Relaxed structures: amorphous Ti57Ta28Si15

A learned potential made each cell by melting and quenching, and DFT then relaxed it at 0 K.

A cell of the glass, with its volume free (15 Si, 28 Ta and 57 Ti atoms), relaxed in r2SCAN:
100
Lattice="11.9418 0 0 0 11.9418 0 0 0 11.9418" pbc="T T T"
Ta 10.059 6.766 0.008
Si 6.651 3.919 0.193
Ti 0.151 9.298 0.197
Ti 6.832 10.486 0.29
Ti 6.135 1.452 0.455
Si 0.764 6.814 0.611
Ta 9.425 9.343 0.741
Ti 4.369 11.246 0.683
Ti 8.796 0.525 0.895
Ti 1.366 0.359 1.017
Ti 11.009 2.278 1.056
Ti 7.518 6.047 1.114
Ti 1.889 3.183 1.173
Si 2.321 9.976 1.402
Si 10.978 11.366 1.427
Ti 3.079 5.934 1.459
Ta 4.723 8.8 1.688
Si 9.838 4.648 1.755
Ta 3.908 1.727 2.294
Ti 8.01 2.814 2.491
Ti 5.583 4.162 2.46
Ti 0.458 5.056 2.595
Ti 10.575 7.433 2.586
Ti 7.623 8.232 2.645
Ti 6.64 11.685 2.557
Ta 1.697 7.895 2.773
Ti 9.282 10.372 3.334
Ti 0.53 10.526 3.341
Ti 10.458 0.953 3.396
Ta 1.245 1.527 3.402
Ta 5.059 6.727 3.38
Ta 3.473 11.23 3.511
Ti 3.166 4.165 3.576
Ti 8.182 5.596 3.649
Ti 5.981 9.622 4.176
Ti 10.243 3.589 4.282
Ta 5.627 1.636 4.382
Ta 8.109 0.617 4.726
Ti 11.318 6.001 4.887
Ti 3.543 8.872 4.891
Ti 2.23 6.425 4.982
Ti 1.001 3.799 5.092
Ti 9.298 7.942 5.055
Ti 5.556 4.598 5.207
Ti 0.122 8.575 5.151
Ta 3.096 1.721 5.441
Ti 7.789 3.177 5.456
Ta 6.777 7.158 5.517
Ti 10.761 11.096 5.634
Ta 0.306 1.393 5.934
Ta 1.841 10.897 5.891
Ta 7.954 10.213 6.189
Si 3.236 4.316 6.283
Ti 4.806 11.482 6.294
Ta 8.898 5.467 6.434
Ti 4.31 6.794 6.631
Ti 9.627 1.673 6.802
Si 1.968 8.347 6.946
Si 5.642 9.081 6.892
Ta 11.051 3.958 7.118
Si 10.189 9.144 7.174
Ta 4.99 2.514 7.262
Ti 11.229 6.896 7.441
Ta 7.075 0.762 7.511
Si 6.509 5.367 7.601
Ta 1.889 5.898 7.788
Ti 1.764 3.056 7.903
Ti 8.017 7.822 7.934
Ta 2.779 0.374 8.086
Ti 9.594 11.297 8.344
Ti 0.135 0.712 8.436
Ti 8.267 3.431 8.424
Ti 3.586 9.692 8.4
Ta 0.413 9.878 8.526
Ti 4.291 4.85 8.783
Ti 6.833 10.209 8.911
Ti 5.331 7.413 9.047
Si 0.243 4.657 9.33
Si 3.622 2.484 9.5
Ta 9.817 5.669 9.461
Ta 10.616 2.511 9.684
Ta 5.048 0.243 9.756
Ti 6.153 2.93 9.82
Ti 10.072 8.608 9.784
Ti 0.467 7.299 10.024
Ti 7.997 1.027 10.104
Ti 7.168 5.618 10.132
Ti 1.196 2.261 10.639
Si 8.724 10.632 10.636
Ti 2.178 10.994 10.598
Ta 2.367 5.369 10.688
Si 4.962 9.487 10.725
Ta 11.184 11.625 10.77
Ti 7.459 8.139 10.917
Ti 8.944 3.583 11.393
Ta 2.77 8.163 11.464
Si 3.374 1.322 11.682
Ti 4.228 3.784 11.73
Ti 5.088 6.572 11.718
Ti 11.704 4.539 11.77

A cell of the glass, with its volume free (15 Si, 28 Ta and 57 Ti atoms), relaxed in r2SCAN:
100
Lattice="11.9265 0 0 0 11.9265 0 0 0 11.9265" pbc="T T T"
Ti 8.487 6.218 0.036
Ta 0.001 9.561 0.019
Ti 8.007 3.447 0.387
Ti 10.211 1.898 0.643
Ti 5.713 5.284 0.626
Ti 0.069 6.434 0.848
Si 2.047 8.029 0.808
Ti 2.918 1.461 0.89
Ti 0.696 3.447 0.953
Ta 6.905 7.944 1.099
Ti 5.719 1.101 1.252
Ti 4.458 8.177 1.325
Ta 2.735 10.537 1.28
Ta 2.916 5.501 1.534
Ti 9.716 8.053 1.7
Ti 10.067 11.036 1.674
Ta 0.681 0.363 2.123
Ta 10.28 4.597 2.081
Si 8.318 0.911 2.167
Ti 7.222 10.432 2.246
Ti 4.624 3.305 2.438
Ti 0.235 9.246 2.565
Ta 7.927 5.888 2.84
Ta 3.734 0.44 3.15
Ti 7.472 3.16 3.078
Si 0.845 5.326 3.078
Ti 5.031 6.061 3.185
Ti 10.436 2.029 3.341
Ti 1.91 2.604 3.519
Ti 2.344 7.591 3.595
Ti 4.623 9.618 3.722
Ta 6.326 0.63 3.821
Si 11.21 11.266 4.022
Ti 10.666 6.637 4.057
Ti 6.773 7.92 4.069
Ti 9.457 9.202 4.21
Si 9.214 4.424 4.494
Ti 3.007 4.832 4.552
Ti 1.873 10.689 4.553
Ti 8.944 0.147 4.829
Ta 11.785 3.845 4.925
Si 6.971 10.3 4.858
Si 0.214 8.608 4.996
Ta 4.743 2.505 5.073
Ti 6.507 4.807 5.256
Si 2.628 1.054 5.519
Si 7.337 2.335 5.459
Ti 0.045 1.222 5.719
Ti 4.592 11.425 5.681
Ti 4.232 6.878 5.829
Ta 0.885 6.196 5.983
Ta 8.13 6.654 6.139
Si 3.45 9.302 6.171
Si 10.416 5.342 6.414
Ti 9.511 2.728 6.502
Ti 11.244 10.63 6.566
Ti 10.451 7.905 6.748
Ta 6.86 0.192 6.781
Ti 2.058 3.141 6.771
Si 4.43 4.367 6.821
Ti 6.03 8.757 6.873
Ta 8.604 9.739 6.857
Ti 1.222 8.63 7.356
Ta 2.414 11.467 7.64
Ti 4.364 1.531 7.776
Ti 9.286 0.275 7.924
Ta 6.68 3.156 7.862
Ta 11.537 3.643 8.14
Ti 2.413 5.627 8.111
Ta 5.925 6.17 8.071
Ta 8.807 4.913 8.325
Ti 3.701 7.964 8.437
Ta 11.87 0.791 8.463
Ta 4.931 10.608 8.54
Ta 11.367 6.397 8.737
Ti 8.469 7.519 9.143
Ti 10.511 9.428 9.093
Si 6.558 0.789 9.243
Ti 4.265 4.106 9.325
Ti 7.631 10.335 9.335
Ti 2.116 2.246 9.448
Ti 1.025 10.327 9.571
Ti 8.941 2.374 9.796
Ti 6.841 4.84 10.217
Ti 1.24 7.547 10.251
Ta 5.962 8.054 10.284
Ti 3.902 0.376 10.38
Ta 1.33 4.723 10.408
Si 11.583 2.456 10.498
Ti 3.341 9.418 10.688
Ta 10.399 11.71 10.736
Ti 3.741 6.457 10.824
Ti 5.836 2.454 10.921
Ti 10.399 4.664 10.942
Si 10.488 7.572 10.964
Ti 1.108 0.384 11.31
Ta 8.683 9.456 11.527
Ta 7.841 0.318 11.602
Ti 3.541 3.624 11.646
Ti 5.644 10.488 11.765

A cell of the glass, with its volume free (15 Si, 28 Ta and 57 Ti atoms), relaxed in r2SCAN:
100
Lattice="11.9075 0 0 0 11.9075 0 0 0 11.9075" pbc="T T T"
Ta 9.463 6.99 0.249
Si 5.012 3.786 0.311
Ti 9.695 1.925 0.4
Ti 6.06 9.041 0.495
Ti 11.61 8.996 0.54
Ta 11.024 4.566 0.633
Ti 7.475 4.907 0.751
Ti 0.604 1.724 0.871
Ta 1.008 6.711 1.13
Ti 3.09 8.723 1.163
Ta 2.155 4.132 1.378
Ta 3.657 1.822 1.47
Ta 6.818 2.094 1.618
Ta 5.262 11.576 1.639
Ti 1.976 11.245 1.711
Si 5.322 6.935 1.922
Ti 8.008 10.724 2.031
Ti 11.034 11.48 2.091
Ti 7.703 7.634 2.226
Si 8.98 3.611 2.328
Si 9.921 8.931 2.577
Ti 5.035 4.512 2.66
Ti 10.052 6.142 2.727
Si 9.074 1.082 2.846
Ti 11.29 2.918 2.889
Ta 5.436 9.292 3.1
Ti 3.035 6.662 3.163
Ti 0.589 8.624 3.171
Ta 1.576 1.537 3.428
Ta 7.443 5.12 3.643
Ta 0.608 5.382 3.605
Ti 5.194 2.029 3.861
Ti 2.962 3.859 3.962
Si 0.853 11.05 4.051
Ta 6.947 11.748 4.135
Ti 3.675 11.778 4.117
Ti 3.01 9.268 4.4
Ta 8.007 8.893 4.581
Ti 10.857 1.122 4.735
Ti 7.857 2.481 4.664
Ta 5.436 7.025 4.732
Ti 10.138 10.568 4.839
Ti 9.923 4.266 5.134
Ti 10.593 7.36 5.085
Si 1.435 7.378 5.264
Ti 5.447 4.289 5.445
Ti 0.667 3.106 5.486
Ti 3.258 2.151 5.942
Ta 5.409 9.619 5.866
Ti 7.922 6.421 5.982
Si 0.126 5.459 6.156
Ti 0.746 9.652 6.208
Ta 2.832 5.32 6.259
Ti 1.156 0.491 6.411
Ti 5.728 0.951 6.358
Ti 7.787 10.841 6.6
Si 3.368 11.008 6.613
Ti 9.028 1.268 6.81
Ti 9.69 8.816 6.944
Ta 3.249 8.172 7.145
Ta 7.792 3.769 7.276
Ti 5.374 6.182 7.433
Ta 10.02 5.848 7.634
Ti 11.028 2.834 7.689
Ta 10.924 11.23 7.675
Ti 0.378 7.552 7.772
Ti 6.966 8.392 7.765
Ti 1.939 2.98 8.032
Ta 4.73 3.344 7.954
Ti 5.353 10.791 8.456
Ti 3.565 0.928 8.578
Ti 0.735 4.977 8.564
Si 7.636 5.969 8.629
Ti 6.883 1.436 8.729
Ta 2.032 10.431 8.803
Si 0.627 0.899 8.963
Ti 3.379 5.725 9.047
Ti 8.724 10.829 9.069
Ti 9.625 1.425 9.499
Ti 9.14 7.915 9.539
Ta 4.587 8.209 9.662
Ti 11.5 9.349 9.696
Ti 5.957 4.434 9.913
Ti 9.241 4.492 10.119
Si 6.877 9.481 10.089
Ti 11.349 6.527 10.315
Ti 1.919 7.834 10.322
Ti 11.885 2.978 10.414
Ti 3.17 3.345 10.519
Ti 6.807 6.946 10.825
Ta 5.142 1.528 10.89
Ti 2.305 0.789 10.973
Si 7.586 2.629 10.997
Si 1.532 5.235 11.015
Ta 4.162 10.678 11.001
Ta 11.367 11.662 11.123
Si 1.622 10.168 11.337
Ta 7.278 11.829 11.326
Ta 8.995 9.726 11.745
Ti 3.902 6.168 11.848

A cell of the glass, with its volume free (15 Si, 28 Ta and 57 Ti atoms), relaxed in r2SCAN:
100
Lattice="11.9259 0 0 0 11.9259 0 0 0 11.9259" pbc="T T T"
Si 7.172 5.636 0.024
Ta 9.404 1.743 0.072
Ti 6.928 2.854 0.128
Ta 11.093 3.983 0.332
Ti 10.712 9.242 0.465
Ta 0.111 1.139 0.612
Ti 0.49 6.591 0.82
Ta 2.136 8.572 0.759
Ti 3.674 10.797 0.858
Si 7.467 0.391 1.315
Ti 6.298 10.001 1.296
Ti 4.124 2.727 1.422
Ti 3.185 5.853 1.639
Ti 8.727 4.697 1.846
Si 9.435 7.266 1.909
Si 2.419 0.796 2.12
Ta 5.945 4.6 2.096
Ti 0.706 10.539 2.112
Si 4.321 8.445 2.242
Ti 9.836 11.623 2.161
Ta 1.321 3.225 2.308
Ti 5.151 0.56 2.527
Ta 6.74 7.208 2.536
Ti 10.48 2.592 2.629
Ti 7.608 2.345 2.878
Ti 11.143 5.416 2.966
Ta 11.279 8.452 3.204
Ti 8.402 9.268 3.277
Ti 2.045 7.956 3.528
Si 3.844 4.144 3.582
Ti 3.171 10.748 3.623
Ta 0.353 0.613 3.723
Ti 7.264 11.777 3.909
Ti 4.453 6.625 4.148
Ti 1.574 5.227 4.219
Ti 2.898 1.894 4.409
Ti 9.366 6.736 4.391
Ta 5.572 9.425 4.391
Ti 9.738 1.357 4.709
Ti 5.583 2.41 4.736
Ti 6.392 4.977 4.747
Si 0.894 9.986 4.722
Ta 8.929 3.98 4.848
Ta 10.326 10.667 4.998
Ti 0.279 2.868 5.132
Si 11.142 5.163 5.606
Ti 7.23 7.404 5.606
Ti 0.199 7.566 5.658
Ta 4.807 11.899 5.814
Si 2.589 6.687 5.892
Ta 3.013 9.192 5.894
Ti 7.555 10.533 6.004
Ti 3.814 4.461 6.126
Ta 1.642 0.013 6.317
Ta 7.931 1.526 6.416
Ti 9.627 8.58 6.489
Ti 5.037 6.932 6.858
Ta 3.289 2.03 7.136
Ti 10.723 0.65 7.258
Ta 7.366 4.825 7.328
Ti 1.081 4.945 7.328
Ti 10.173 3.414 7.423
Si 0.706 2.265 7.61
Ti 5.769 2.737 7.556
Ta 9.597 6.141 7.61
Ti 4.932 9.721 7.602
Ti 11.782 9.932 7.575
Ti 7.4 8.659 8.026
Si 11.675 7.44 8.166
Ti 2.335 7.548 8.213
Si 2.321 10.083 8.2
Ti 8.895 10.939 8.221
Ti 6.345 0.093 8.349
Ta 4.414 5.12 8.793
Ti 3.847 0.097 9.06
Ta 1.12 0.185 9.241
Ti 8.326 1.767 9.318
Si 4.722 7.716 9.321
Ti 2.281 3.351 9.359
Ti 7.071 6.55 9.581
Ta 9.663 8.695 9.624
Si 6.656 3.985 9.704
Ta 11.37 2.47 9.907
Ti 11.894 5.439 9.881
Ti 4.834 2.329 10.097
Ti 9.173 4.332 10.088
Ta 0.562 8.618 10.292
Ti 6.189 9.673 10.266
Ta 10.71 11.408 10.327
Ti 3.363 9.571 10.442
Ta 2.597 6.518 10.782
Ti 8.294 11.056 11.125
Ti 5.678 0.228 11.334
Ti 2.707 1.214 11.396
Ta 4.659 4.625 11.402
Ti 9.968 6.596 11.391
Si 1.211 10.8 11.532
Ti 1.83 4.013 11.741
Ti 5.145 7.451 11.91
Ta 7.912 8.197 11.903

A cell of the glass, with its volume free (15 Si, 28 Ta and 57 Ti atoms), relaxed in r2SCAN:
100
Lattice="11.933 0 0 0 11.933 0 0 0 11.933" pbc="T T T"
Ti 2.422 5.121 0.023
Ti 10.887 8.305 0.032
Ta 3.073 0.449 0.097
Ti 5.064 5.826 0.057
Ti 5.451 10.679 0.124
Ti 9.899 0.952 0.398
Ti 11.636 3.64 0.351
Ti 7.199 1.412 0.48
Si 0.011 6.105 0.566
Ta 6.92 4.052 0.687
Ti 4.415 3.011 0.838
Ti 0.422 10.967 1.266
Si 3.366 7.322 1.394
Ti 3.131 10.008 1.742
Ti 1.776 2.726 1.821
Ti 7.178 10.874 1.82
Ti 8.743 8.425 1.869
Ti 9.283 3.392 2.133
Ta 0.868 8.172 2.056
Ti 9.82 10.848 2.125
Ta 7.463 6.097 2.209
Ti 4.86 0.589 2.253
Ti 5.785 8.082 2.355
Ti 10.365 6.174 2.545
Si 2.169 0.383 2.616
Ti 11.275 1.261 2.622
Ti 1.622 5.543 2.668
Ti 4.625 5.359 2.878
Ti 6.205 2.856 3.086
Si 11.727 3.748 3.16
Ti 8.437 0.959 3.377
Si 5.275 10.217 3.469
Ti 3.566 2.68 3.611
Ta 3.423 8.218 3.837
Ta 10.724 8.83 3.916
Ti 1.053 10.306 3.998
Ta 7.821 10.177 4.246
Ti 7.969 4.559 4.308
Ti 8.516 7.463 4.553
Ta 3.414 11.37 4.63
Ti 1.005 1.625 4.698
Ta 0.912 7.319 4.859
Ti 5.926 0.339 5.038
Ti 10.119 2.559 4.964
Ta 10.752 5.402 5.001
Ta 6.061 6.659 5.003
Ta 10.748 11.685 4.977
Ti 1.81 4.387 5.158
Si 7.383 2.359 5.377
Ta 5.239 3.949 5.497
Ti 5.368 9.306 5.939
Si 2.562 9.26 6.011
Ti 3.544 1.754 6.098
Si 9.36 9.618 6.12
Ta 3.574 6.671 6.21
Ti 8.638 0.455 6.433
Si 8.401 5.798 6.443
Ti 0.026 9.546 6.65
Ta 1.655 11.726 6.686
Si 1.309 2.45 7.181
Ta 10.395 7.431 7.18
Ti 11.448 4.359 7.275
Ta 8.707 3.312 7.361
Ta 7.57 8.051 7.422
Ta 3.277 4.109 7.527
Ti 7.107 11.087 7.514
Ta 4.468 11.514 7.503
Ta 1.12 6.658 7.624
Ti 11.118 1.149 7.71
Ta 5.95 2.066 7.72
Ti 6.052 5.207 7.693
Si 5.049 7.752 8.123
Ti 9.775 10.495 8.429
Ti 2.674 9.109 8.556
Ti 8.949 5.618 8.885
Si 0.559 11.052 8.914
Ti 2.831 1.216 9.047
Ti 3.381 6.203 9.257
Ti 11.804 8.634 9.292
Ti 1.326 4.035 9.381
Ti 6.221 9.683 9.442
Ta 8.641 1.09 9.522
Ti 10.53 3.269 9.553
Ti 7.206 3.551 9.812
Ti 11.464 5.998 9.933
Ta 6.558 6.514 9.916
Ta 9.003 8.179 9.899
Ta 4.416 3.683 10.007
Si 3.945 10.879 10.003
Ti 5.694 0.844 10.146
Ti 0.325 1.078 10.757
Ta 10.809 10.79 10.93
Ti 1.655 7.532 11.048
Ta 4.288 8.336 11.001
Ti 1.711 10.148 11.121
Si 2.236 2.715 11.244
Ti 8.175 10.789 11.171
Si 9.071 3.146 11.531
Ti 9.157 5.754 11.754
Ti 6.98 8.25 11.804

A cell of the glass, with its volume free (15 Si, 28 Ta and 57 Ti atoms), relaxed in r2SCAN:
100
Lattice="11.9352 0 0 0 11.9352 0 0 0 11.9352" pbc="T T T"
Ti 9.65 1.487 0.222
Si 7.904 3.232 0.4
Ti 8.637 10.902 0.531
Ta 0.503 2.217 0.588
Ti 3.357 7.143 0.597
Ti 10.645 7.324 0.635
Ti 5.152 0.185 0.813
Ti 1.898 11.588 0.764
Ti 5.402 3.325 1.199
Ta 5.769 6.13 1.205
Ta 5.667 8.93 1.26
Ti 2.766 4.267 1.354
Ti 8.595 5.464 1.411
Si 11.191 0.114 1.666
Si 2.518 9.224 1.896
Ta 11.534 4.779 1.962
Ti 8.408 8.75 2.093
Ti 7.278 1.527 2.341
Ti 3.058 1.578 2.343
Ti 1.248 7.041 2.447
Ta 11.572 9.574 2.5
Si 6.932 10.913 2.476
Ti 10.131 2.433 2.886
Ta 4.323 10.732 2.892
Si 0.937 2.881 3.137
Ti 10.386 7.038 3.142
Ti 4.117 7.596 3.43
Ti 9.327 11.454 3.39
Ti 0.879 0.318 3.589
Si 5.219 5.049 3.605
Si 9.51 4.806 3.748
Ti 7.409 6.688 3.672
Ti 2.703 4.861 3.923
Ti 4.869 2.404 4.053
Ti 7.274 3.784 4.37
Ti 6.5 9.201 4.419
Ti 1.958 9.757 4.383
Ta 9.454 8.936 4.55
Si 3.364 0.202 4.706
Si 8.607 1.466 4.809
Ti 0.016 4.68 4.78
Ta 6.253 0.028 4.88
Ti 0.131 7.684 5.027
Ti 2.176 2.327 5.307
Ta 11.241 1.295 5.411
Ti 11.501 10.438 5.498
Ti 4.032 9.751 5.639
Ti 5.763 6.693 5.779
Ti 2.673 6.938 5.794
Ti 9.461 6.277 5.926
Ta 9.713 3.559 6.056
Ta 8.778 11.023 6.241
Ti 4.674 4.137 6.312
Si 2.067 4.511 6.384
Si 7.841 8.229 6.438
Ta 6.864 2.286 6.601
Ta 1.828 0.009 6.884
Ta 4.459 0.961 6.901
Ti 6.144 10.063 7.109
Ta 0.161 6.073 7.235
Ti 1.372 8.968 7.249
Ti 7.452 4.741 7.329
Ta 10.36 8.449 7.428
Ti 9.509 1.41 7.516
Ti 0.299 2.941 7.451
Ti 4.473 7.82 7.723
Ti 11.28 11.287 8.171
Ti 2.918 2.73 8.259
Ti 6.811 0.357 8.45
Ti 2.848 5.575 8.46
Si 8.275 9.792 8.49
Ti 3.883 10.013 8.525
Ta 9.964 4.88 8.587
Si 5.462 5.564 8.609
Ti 7.544 7.289 8.806
Ti 5.483 2.966 9.12
Si 0.011 9.177 9.453
Ti 8.281 2.781 9.558
Ti 1.861 10.831 9.609
Ta 4.289 0.409 9.719
Ti 1.136 1.187 9.819
Ti 11.665 6.703 9.768
Ta 2.381 7.834 9.775
Ti 10.847 2.238 9.879
Ta 9.088 11.858 9.921
Ti 1.088 3.917 10.055
Ti 6.445 10.119 10.38
Ta 5.159 7.546 10.463
Ti 9.649 9.009 10.475
Ta 7.026 5.047 10.649
Si 9.258 6.414 10.585
Ti 4.058 4.901 10.934
Ta 6.788 1.143 11.175
Ta 11.404 11.242 11.172
Ta 3.278 2.143 11.523
Ta 10.338 4.247 11.515
Ti 3.753 9.929 11.476
Ti 7.566 7.749 11.695
Ta 1.178 5.883 11.799
Ta 0.944 8.778 11.874
